Relaxed structures from a DFT study of the etch step *RhCl + *Cl → RhCl2(g) (the Rh is an adatom, and takes Cl from the terrace) on Rh(111) with 1.0 Cl per nm² on its terrace

They can include metastable forms and reference structures, such as a clean host or a free molecule. Learned potentials proposed many of the starting structures, and made any amorphous part.

A slab (2 Cl and 65 Rh atoms), relaxed in r2SCAN+rVV10 with the first 32 atoms held:
67
Lattice="10.7142 0 0 -5.3571 9.2788 0 0 0 22.5" pbc="T T F"
Rh 0 1.546 6
Rh 2.679 1.546 6
Rh 5.357 1.546 6
Rh 8.036 1.546 6
Rh -1.339 3.866 6
Rh 1.339 3.866 6
Rh 4.018 3.866 6
Rh 6.696 3.866 6
Rh -2.679 6.186 6
Rh 0 6.186 6
Rh 2.679 6.186 6
Rh 5.357 6.186 6
Rh -4.018 8.506 6
Rh -1.339 8.506 6
Rh 1.339 8.506 6
Rh 4.018 8.506 6
Rh 1.339 0.773 8.187
Rh 4.018 0.773 8.187
Rh 6.696 0.773 8.187
Rh 9.375 0.773 8.187
Rh 0 3.093 8.187
Rh 2.679 3.093 8.187
Rh 5.357 3.093 8.187
Rh 8.036 3.093 8.187
Rh -1.339 5.413 8.187
Rh 1.339 5.413 8.187
Rh 4.018 5.413 8.187
Rh 6.696 5.413 8.187
Rh -2.679 7.732 8.187
Rh 0 7.732 8.187
Rh 2.679 7.732 8.187
Rh 5.357 7.732 8.187
Rh 0.001 0.001 10.327
Rh 2.684 0 10.33
Rh -1.341 2.325 10.324
Rh 4.013 2.323 10.341
Rh -2.677 4.64 10.33
Rh 2.687 4.634 10.321
Rh 5.349 4.641 10.336
Rh -4.016 6.959 10.33
Rh 4.019 6.952 10.334
Rh -0.003 9.277 10.335
Rh 2.67 9.276 10.328
Rh 1.363 2.314 10.362
Rh 6.674 2.313 10.362
Rh 0.007 4.646 10.351
Rh -1.322 6.966 10.385
Rh 1.335 6.951 10.352
Rh -0.016 1.541 12.484
Rh 2.64 1.558 12.531
Rh 5.389 1.576 12.532
Rh 8.043 1.552 12.488
Rh 1.286 3.818 12.486
Rh -1.366 3.854 12.489
Rh 4.035 3.888 12.549
Rh 6.691 3.877 12.493
Rh -2.698 6.177 12.488
Rh 5.364 6.19 12.496
Rh 2.705 6.265 12.479
Rh -4.052 8.488 12.483
Rh -1.353 8.472 12.521
Rh 1.366 8.521 12.488
Rh 4.023 8.518 12.484
Rh -0.017 6.183 12.591
Cl 4.016 0.754 14.37
Rh 2.382 4.839 14.399
Cl 0.402 5.952 14.952

A slab (2 Cl and 65 Rh atoms), relaxed in r2SCAN+rVV10 with the first 32 atoms held:
67
Lattice="10.7142 0 0 -5.3571 9.2788 0 0 0 22.5" pbc="T T F"
Rh 0 1.546 6
Rh 2.679 1.546 6
Rh 5.357 1.546 6
Rh 8.036 1.546 6
Rh -1.339 3.866 6
Rh 1.339 3.866 6
Rh 4.018 3.866 6
Rh 6.696 3.866 6
Rh -2.679 6.186 6
Rh 0 6.186 6
Rh 2.679 6.186 6
Rh 5.357 6.186 6
Rh -4.018 8.506 6
Rh -1.339 8.506 6
Rh 1.339 8.506 6
Rh 4.018 8.506 6
Rh 1.339 0.773 8.187
Rh 4.018 0.773 8.187
Rh 6.696 0.773 8.187
Rh 9.375 0.773 8.187
Rh 0 3.093 8.187
Rh 2.679 3.093 8.187
Rh 5.357 3.093 8.187
Rh 8.036 3.093 8.187
Rh -1.339 5.413 8.187
Rh 1.339 5.413 8.187
Rh 4.018 5.413 8.187
Rh 6.696 5.413 8.187
Rh -2.679 7.732 8.187
Rh 0 7.732 8.187
Rh 2.679 7.732 8.187
Rh 5.357 7.732 8.187
Rh -1.336 2.322 10.325
Rh 1.343 2.323 10.332
Rh 4.01 2.321 10.336
Rh 6.694 2.323 10.328
Rh -2.679 4.642 10.333
Rh 2.672 4.637 10.317
Rh -1.34 6.958 10.331
Rh 1.338 6.953 10.338
Rh 0 9.277 10.327
Rh 5.355 9.278 10.329
Rh 5.349 4.646 10.351
Rh 0.007 4.66 10.368
Rh 4.02 6.948 10.352
Rh 6.679 6.946 10.359
Rh -2.666 9.268 10.361
Rh 2.666 9.267 10.359
Rh 2.67 1.547 12.498
Rh 0.003 1.554 12.49
Rh 5.365 1.571 12.482
Rh 8.048 1.558 12.488
Rh 4.065 3.812 12.479
Rh -1.333 3.854 12.493
Rh 6.721 3.856 12.491
Rh -0.009 6.149 12.53
Rh -2.696 6.169 12.485
Rh 2.678 6.225 12.471
Rh -4.025 8.518 12.487
Rh -1.378 8.529 12.523
Rh 1.371 8.538 12.521
Rh 4.029 8.532 12.49
Rh 1.311 3.834 12.557
Rh 5.372 6.199 12.602
Rh 2.955 4.777 14.401
Cl -0.013 7.754 14.371
Cl 4.918 5.934 14.95

A slab (2 Cl and 65 Rh atoms, net moment 1.1 μB), relaxed in r2SCAN+rVV10 with the first 32 atoms held:
67
Lattice="10.7142 0 0 -5.3571 9.2788 0 0 0 22.5" pbc="T T F"
Rh 0 1.546 6
Rh 2.679 1.546 6
Rh 5.357 1.546 6
Rh 8.036 1.546 6
Rh -1.339 3.866 6
Rh 1.339 3.866 6
Rh 4.018 3.866 6
Rh 6.696 3.866 6
Rh -2.679 6.186 6
Rh 0 6.186 6
Rh 2.679 6.186 6
Rh 5.357 6.186 6
Rh -4.018 8.506 6
Rh -1.339 8.506 6
Rh 1.339 8.506 6
Rh 4.018 8.506 6
Rh 1.339 0.773 8.187
Rh 4.018 0.773 8.187
Rh 6.696 0.773 8.187
Rh 9.375 0.773 8.187
Rh 0 3.093 8.187
Rh 2.679 3.093 8.187
Rh 5.357 3.093 8.187
Rh 8.036 3.093 8.187
Rh -1.339 5.413 8.187
Rh 1.339 5.413 8.187
Rh 4.018 5.413 8.187
Rh 6.696 5.413 8.187
Rh -2.679 7.732 8.187
Rh 0 7.732 8.187
Rh 2.679 7.732 8.187
Rh 5.357 7.732 8.187
Rh -1.337 2.322 10.332
Rh 1.343 2.323 10.338
Rh 4.011 2.32 10.341
Rh 6.694 2.323 10.337
Rh -2.679 4.642 10.341
Rh 2.672 4.637 10.324
Rh -1.341 6.957 10.338
Rh 1.337 6.953 10.342
Rh 0 9.277 10.332
Rh 5.355 9.278 10.336
Rh 5.35 4.646 10.356
Rh 0.007 4.659 10.373
Rh 4.021 6.949 10.356
Rh 6.681 6.948 10.365
Rh -2.667 9.269 10.368
Rh 2.666 9.267 10.365
Rh 2.668 1.547 12.505
Rh 0.003 1.553 12.499
Rh 5.362 1.567 12.491
Rh 8.046 1.557 12.496
Rh 4.069 3.81 12.482
Rh -1.334 3.854 12.502
Rh 6.717 3.856 12.498
Rh -0.01 6.15 12.533
Rh -2.695 6.17 12.494
Rh 2.677 6.23 12.474
Rh -4.025 8.519 12.495
Rh -1.377 8.528 12.527
Rh 1.368 8.537 12.523
Rh 4.028 8.53 12.497
Rh 1.305 3.832 12.565
Rh 5.371 6.198 12.605
Rh 2.938 4.768 14.395
Cl -0.013 7.751 14.38
Cl 4.908 5.93 14.955

A slab (2 Cl and 65 Rh atoms), relaxed in r2SCAN+rVV10 with the first 32 atoms held:
67
Lattice="10.7142 0 0 -5.3571 9.2788 0 0 0 22.5" pbc="T T F"
Rh 0 1.546 6
Rh 2.679 1.546 6
Rh 5.357 1.546 6
Rh 8.036 1.546 6
Rh -1.339 3.866 6
Rh 1.339 3.866 6
Rh 4.018 3.866 6
Rh 6.696 3.866 6
Rh -2.679 6.186 6
Rh 0 6.186 6
Rh 2.679 6.186 6
Rh 5.357 6.186 6
Rh -4.018 8.506 6
Rh -1.339 8.506 6
Rh 1.339 8.506 6
Rh 4.018 8.506 6
Rh 1.339 0.773 8.187
Rh 4.018 0.773 8.187
Rh 6.696 0.773 8.187
Rh 9.375 0.773 8.187
Rh 0 3.093 8.187
Rh 2.679 3.093 8.187
Rh 5.357 3.093 8.187
Rh 8.036 3.093 8.187
Rh -1.339 5.413 8.187
Rh 1.339 5.413 8.187
Rh 4.018 5.413 8.187
Rh 6.696 5.413 8.187
Rh -2.679 7.732 8.187
Rh 0 7.732 8.187
Rh 2.679 7.732 8.187
Rh 5.357 7.732 8.187
Rh 1.341 2.308 10.317
Rh 4.017 2.315 10.333
Rh 6.696 2.316 10.325
Rh 9.372 2.317 10.329
Rh 0.006 4.638 10.337
Rh 2.673 4.637 10.337
Rh 5.354 4.638 10.334
Rh -4.017 6.958 10.329
Rh -1.334 6.959 10.339
Rh 1.338 6.961 10.327
Rh 4.012 6.958 10.333
Rh -2.673 9.271 10.331
Rh -2.677 4.656 10.365
Rh -5.347 9.264 10.363
Rh -0.002 9.262 10.385
Rh 2.664 9.27 10.355
Rh 0.002 1.565 12.486
Rh 2.668 1.588 12.483
Rh 5.359 1.565 12.489
Rh 8.04 1.556 12.485
Rh -1.344 3.839 12.503
Rh 4.025 3.85 12.505
Rh 6.692 3.856 12.491
Rh -2.683 6.141 12.521
Rh -0.005 6.146 12.485
Rh 2.714 6.163 12.494
Rh 5.329 6.166 12.481
Rh -4.057 8.53 12.526
Rh -1.321 8.53 12.515
Rh 4.021 8.505 12.485
Rh 1.338 3.861 12.552
Rh 1.349 8.525 12.596
Cl -2.699 7.738 14.364
Rh 1.352 5.729 14.476
Cl 1.363 8.009 14.93

A slab (2 Cl and 65 Rh atoms, net moment 1.7 μB), relaxed in r2SCAN+rVV10 with the first 32 atoms held:
67
Lattice="10.7142 0 0 -5.3571 9.2788 0 0 0 22.5" pbc="T T F"
Rh 0 1.546 6
Rh 2.679 1.546 6
Rh 5.357 1.546 6
Rh 8.036 1.546 6
Rh -1.339 3.866 6
Rh 1.339 3.866 6
Rh 4.018 3.866 6
Rh 6.696 3.866 6
Rh -2.679 6.186 6
Rh 0 6.186 6
Rh 2.679 6.186 6
Rh 5.357 6.186 6
Rh -4.018 8.506 6
Rh -1.339 8.506 6
Rh 1.339 8.506 6
Rh 4.018 8.506 6
Rh 1.339 0.773 8.187
Rh 4.018 0.773 8.187
Rh 6.696 0.773 8.187
Rh 9.375 0.773 8.187
Rh 0 3.093 8.187
Rh 2.679 3.093 8.187
Rh 5.357 3.093 8.187
Rh 8.036 3.093 8.187
Rh -1.339 5.413 8.187
Rh 1.339 5.413 8.187
Rh 4.018 5.413 8.187
Rh 6.696 5.413 8.187
Rh -2.679 7.732 8.187
Rh 0 7.732 8.187
Rh 2.679 7.732 8.187
Rh 5.357 7.732 8.187
Rh 1.34 2.307 10.322
Rh 4.017 2.315 10.342
Rh 6.695 2.316 10.332
Rh 9.372 2.317 10.336
Rh 0.006 4.636 10.342
Rh 2.673 4.636 10.342
Rh 5.354 4.637 10.341
Rh -4.018 6.957 10.334
Rh -1.334 6.958 10.342
Rh 1.338 6.961 10.332
Rh 4.013 6.958 10.338
Rh -2.672 9.272 10.337
Rh -2.677 4.654 10.37
Rh -5.348 9.265 10.369
Rh -0.002 9.262 10.391
Rh 2.664 9.271 10.359
Rh 0.002 1.566 12.494
Rh 2.667 1.587 12.491
Rh 5.36 1.563 12.497
Rh 8.039 1.554 12.493
Rh -1.343 3.84 12.511
Rh 4.024 3.852 12.513
Rh 6.692 3.856 12.498
Rh -2.682 6.143 12.523
Rh -0.011 6.148 12.49
Rh 2.716 6.164 12.499
Rh 5.331 6.168 12.488
Rh -4.057 8.53 12.53
Rh -1.322 8.529 12.517
Rh 4.02 8.506 12.491
Rh 1.338 3.861 12.562
Rh 1.349 8.522 12.6
Cl -2.7 7.737 14.372
Rh 1.351 5.713 14.474
Cl 1.363 8.001 14.934

A slab (2 Cl and 65 Rh atoms, net moment 1.3 μB), relaxed in r2SCAN+rVV10 with the first 32 atoms held:
67
Lattice="10.7142 0 0 -5.3571 9.2788 0 0 0 22.5" pbc="T T F"
Rh 0 1.546 6
Rh 2.679 1.546 6
Rh 5.357 1.546 6
Rh 8.036 1.546 6
Rh -1.339 3.866 6
Rh 1.339 3.866 6
Rh 4.018 3.866 6
Rh 6.696 3.866 6
Rh -2.679 6.186 6
Rh 0 6.186 6
Rh 2.679 6.186 6
Rh 5.357 6.186 6
Rh -4.018 8.506 6
Rh -1.339 8.506 6
Rh 1.339 8.506 6
Rh 4.018 8.506 6
Rh 1.339 0.773 8.187
Rh 4.018 0.773 8.187
Rh 6.696 0.773 8.187
Rh 9.375 0.773 8.187
Rh 0 3.093 8.187
Rh 2.679 3.093 8.187
Rh 5.357 3.093 8.187
Rh 8.036 3.093 8.187
Rh -1.339 5.413 8.187
Rh 1.339 5.413 8.187
Rh 4.018 5.413 8.187
Rh 6.696 5.413 8.187
Rh -2.679 7.732 8.187
Rh 0 7.732 8.187
Rh 2.679 7.732 8.187
Rh 5.357 7.732 8.187
Rh 0.001 0 10.334
Rh 2.684 -0.001 10.336
Rh 5.355 -0.001 10.339
Rh -1.34 2.324 10.332
Rh 4.014 2.323 10.344
Rh -2.678 4.64 10.337
Rh 2.688 4.635 10.329
Rh 5.35 4.642 10.343
Rh -4.017 6.958 10.339
Rh 4.02 6.952 10.339
Rh 2.671 9.276 10.337
Rh 1.363 2.313 10.368
Rh 6.675 2.314 10.368
Rh 0.007 4.647 10.354
Rh -1.322 6.966 10.391
Rh 1.336 6.951 10.356
Rh -0.015 1.541 12.492
Rh 2.643 1.557 12.533
Rh 5.389 1.574 12.535
Rh 8.044 1.552 12.496
Rh 1.284 3.817 12.49
Rh -1.361 3.854 12.495
Rh 6.691 3.876 12.501
Rh -2.696 6.176 12.496
Rh 5.365 6.19 12.505
Rh 2.704 6.267 12.483
Rh -4.049 8.491 12.493
Rh -1.352 8.472 12.523
Rh 1.365 8.518 12.495
Rh 4.024 8.517 12.494
Rh 4.04 3.882 12.557
Rh -0.017 6.182 12.595
Cl 4.018 0.751 14.38
Rh 2.406 4.827 14.396
Cl 0.415 5.943 14.955

A molecule (2 Cl and 1 Rh atoms, net moment 3 μB), relaxed in r2SCAN+rVV10:
3
pbc="F F F"
Rh 0 0.001 0
Cl -1.917 1.085 0.046
Cl 1.917 -1.085 -0.046

A slab (2 Cl and 65 Rh atoms, net moment 0.1 μB), relaxed in r2SCAN+rVV10 with the first 32 atoms held:
67
Lattice="10.7142 0 0 -5.3571 9.2788 0 0 0 22.5" pbc="T T F"
Rh 0 1.546 6
Rh 2.679 1.546 6
Rh 5.357 1.546 6
Rh 8.036 1.546 6
Rh -1.339 3.866 6
Rh 1.339 3.866 6
Rh 4.018 3.866 6
Rh 6.696 3.866 6
Rh -2.679 6.186 6
Rh 0 6.186 6
Rh 2.679 6.186 6
Rh 5.357 6.186 6
Rh -4.018 8.506 6
Rh -1.339 8.506 6
Rh 1.339 8.506 6
Rh 4.018 8.506 6
Rh 1.339 0.773 8.187
Rh 4.018 0.773 8.187
Rh 6.696 0.773 8.187
Rh 9.375 0.773 8.187
Rh 0 3.093 8.187
Rh 2.679 3.093 8.187
Rh 5.357 3.093 8.187
Rh 8.036 3.093 8.187
Rh -1.339 5.413 8.187
Rh 1.339 5.413 8.187
Rh 4.018 5.413 8.187
Rh 6.696 5.413 8.187
Rh -2.679 7.732 8.187
Rh 0 7.732 8.187
Rh 2.679 7.732 8.187
Rh 5.357 7.732 8.187
Rh 2.68 0.006 10.335
Rh 5.357 0.001 10.339
Rh 10.71 0.002 10.332
Rh -1.34 2.325 10.336
Rh 1.341 2.331 10.343
Rh 6.693 2.322 10.337
Rh -2.679 4.639 10.339
Rh 2.684 4.636 10.346
Rh 4.009 6.952 10.343
Rh 6.692 6.955 10.335
Rh 2.673 9.277 10.336
Rh 4.019 2.332 10.356
Rh 0.006 4.647 10.359
Rh 5.347 4.633 10.356
Rh -1.328 6.953 10.355
Rh 1.335 6.95 10.359
Rh -0.008 1.537 12.493
Rh 2.667 1.529 12.491
Rh 5.362 1.539 12.495
Rh 8.034 1.548 12.497
Rh 1.294 3.812 12.515
Rh -1.365 3.851 12.497
Rh 6.705 3.866 12.495
Rh -2.703 6.194 12.492
Rh 5.366 6.205 12.491
Rh 2.703 6.252 12.515
Rh -4.026 8.51 12.492
Rh -1.358 8.523 12.492
Rh 1.34 8.535 12.497
Rh 4.022 8.517 12.493
Rh 4.031 3.858 12.579
Rh -0.029 6.203 12.588
Rh 1.891 5.095 14.557
Cl 3.86 3.959 14.942
Cl -0.066 6.225 14.968

A slab (2 Cl and 65 Rh atoms, net moment 1.7 μB), relaxed in r2SCAN+rVV10 with the first 32 atoms held:
67
Lattice="10.7142 0 0 -5.3571 9.2788 0 0 0 22.5" pbc="T T F"
Rh 0 1.546 6
Rh 2.679 1.546 6
Rh 5.357 1.546 6
Rh 8.036 1.546 6
Rh -1.339 3.866 6
Rh 1.339 3.866 6
Rh 4.018 3.866 6
Rh 6.696 3.866 6
Rh -2.679 6.186 6
Rh 0 6.186 6
Rh 2.679 6.186 6
Rh 5.357 6.186 6
Rh -4.018 8.506 6
Rh -1.339 8.506 6
Rh 1.339 8.506 6
Rh 4.018 8.506 6
Rh 1.339 0.773 8.187
Rh 4.018 0.773 8.187
Rh 6.696 0.773 8.187
Rh 9.375 0.773 8.187
Rh 0 3.093 8.187
Rh 2.679 3.093 8.187
Rh 5.357 3.093 8.187
Rh 8.036 3.093 8.187
Rh -1.339 5.413 8.187
Rh 1.339 5.413 8.187
Rh 4.018 5.413 8.187
Rh 6.696 5.413 8.187
Rh -2.679 7.732 8.187
Rh 0 7.732 8.187
Rh 2.679 7.732 8.187
Rh 5.357 7.732 8.187
Rh 2.672 0.003 10.343
Rh 5.364 0 10.335
Rh -1.333 2.316 10.339
Rh 4.019 2.33 10.348
Rh 6.705 2.314 10.34
Rh -2.67 4.634 10.339
Rh 2.677 4.641 10.328
Rh 5.357 4.637 10.345
Rh -1.336 6.952 10.335
Rh 1.342 6.958 10.335
Rh 4.016 6.961 10.329
Rh 6.687 6.952 10.349
Rh 1.341 2.322 10.35
Rh 0.02 4.626 10.372
Rh 2.698 9.269 10.37
Rh 5.354 9.276 10.353
Rh 0.004 1.544 12.492
Rh 2.696 1.527 12.492
Rh 5.365 1.539 12.493
Rh 8.037 1.548 12.5
Rh 6.728 3.848 12.504
Rh -1.339 3.864 12.501
Rh 4.063 3.879 12.514
Rh 5.372 6.145 12.513
Rh -2.67 6.182 12.493
Rh -0.011 6.197 12.492
Rh 2.643 6.206 12.471
Rh -3.996 8.495 12.493
Rh -1.336 8.503 12.493
Rh 1.324 8.509 12.492
Rh 1.341 3.855 12.574
Rh 4.029 8.51 12.578
Rh 3.77 5.594 14.572
Cl 2.306 3.823 14.782
Cl 4.442 7.781 14.823

A slab (2 Cl and 65 Rh atoms, net moment 1.5 μB), relaxed in r2SCAN+rVV10 with the first 32 atoms held:
67
Lattice="10.7142 0 0 -5.3571 9.2788 0 0 0 22.5" pbc="T T F"
Rh 0 1.546 6
Rh 2.679 1.546 6
Rh 5.357 1.546 6
Rh 8.036 1.546 6
Rh -1.339 3.866 6
Rh 1.339 3.866 6
Rh 4.018 3.866 6
Rh 6.696 3.866 6
Rh -2.679 6.186 6
Rh 0 6.186 6
Rh 2.679 6.186 6
Rh 5.357 6.186 6
Rh -4.018 8.506 6
Rh -1.339 8.506 6
Rh 1.339 8.506 6
Rh 4.018 8.506 6
Rh 1.339 0.773 8.187
Rh 4.018 0.773 8.187
Rh 6.696 0.773 8.187
Rh 9.375 0.773 8.187
Rh 0 3.093 8.187
Rh 2.679 3.093 8.187
Rh 5.357 3.093 8.187
Rh 8.036 3.093 8.187
Rh -1.339 5.413 8.187
Rh 1.339 5.413 8.187
Rh 4.018 5.413 8.187
Rh 6.696 5.413 8.187
Rh -2.679 7.732 8.187
Rh 0 7.732 8.187
Rh 2.679 7.732 8.187
Rh 5.357 7.732 8.187
Rh -1.338 2.32 10.341
Rh 6.695 2.32 10.34
Rh 2.679 4.645 10.313
Rh 5.352 4.632 10.35
Rh 8.036 4.633 10.341
Rh 1.331 6.952 10.349
Rh 4.026 6.952 10.349
Rh -2.679 9.273 10.336
Rh -0.001 9.275 10.336
Rh 2.678 9.273 10.338
Rh 5.358 9.276 10.337
Rh 1.342 2.327 10.351
Rh 4.016 2.328 10.353
Rh 0.006 4.634 10.352
Rh -1.328 6.944 10.362
Rh 6.684 6.944 10.364
Rh 0.003 1.541 12.496
Rh 2.678 1.52 12.499
Rh 5.356 1.539 12.496
Rh 8.036 1.541 12.497
Rh -1.343 3.843 12.499
Rh 1.36 3.845 12.516
Rh 3.995 3.844 12.52
Rh 6.704 3.843 12.497
Rh -2.679 6.189 12.489
Rh 2.678 6.244 12.464
Rh -4.016 8.51 12.496
Rh -1.343 8.51 12.495
Rh 1.334 8.526 12.494
Rh 4.023 8.525 12.494
Rh -0.022 6.178 12.572
Rh 5.377 6.176 12.571
Rh 2.631 4.971 14.571
Cl 4.885 5.4 14.794
Cl 0.415 5.521 14.832
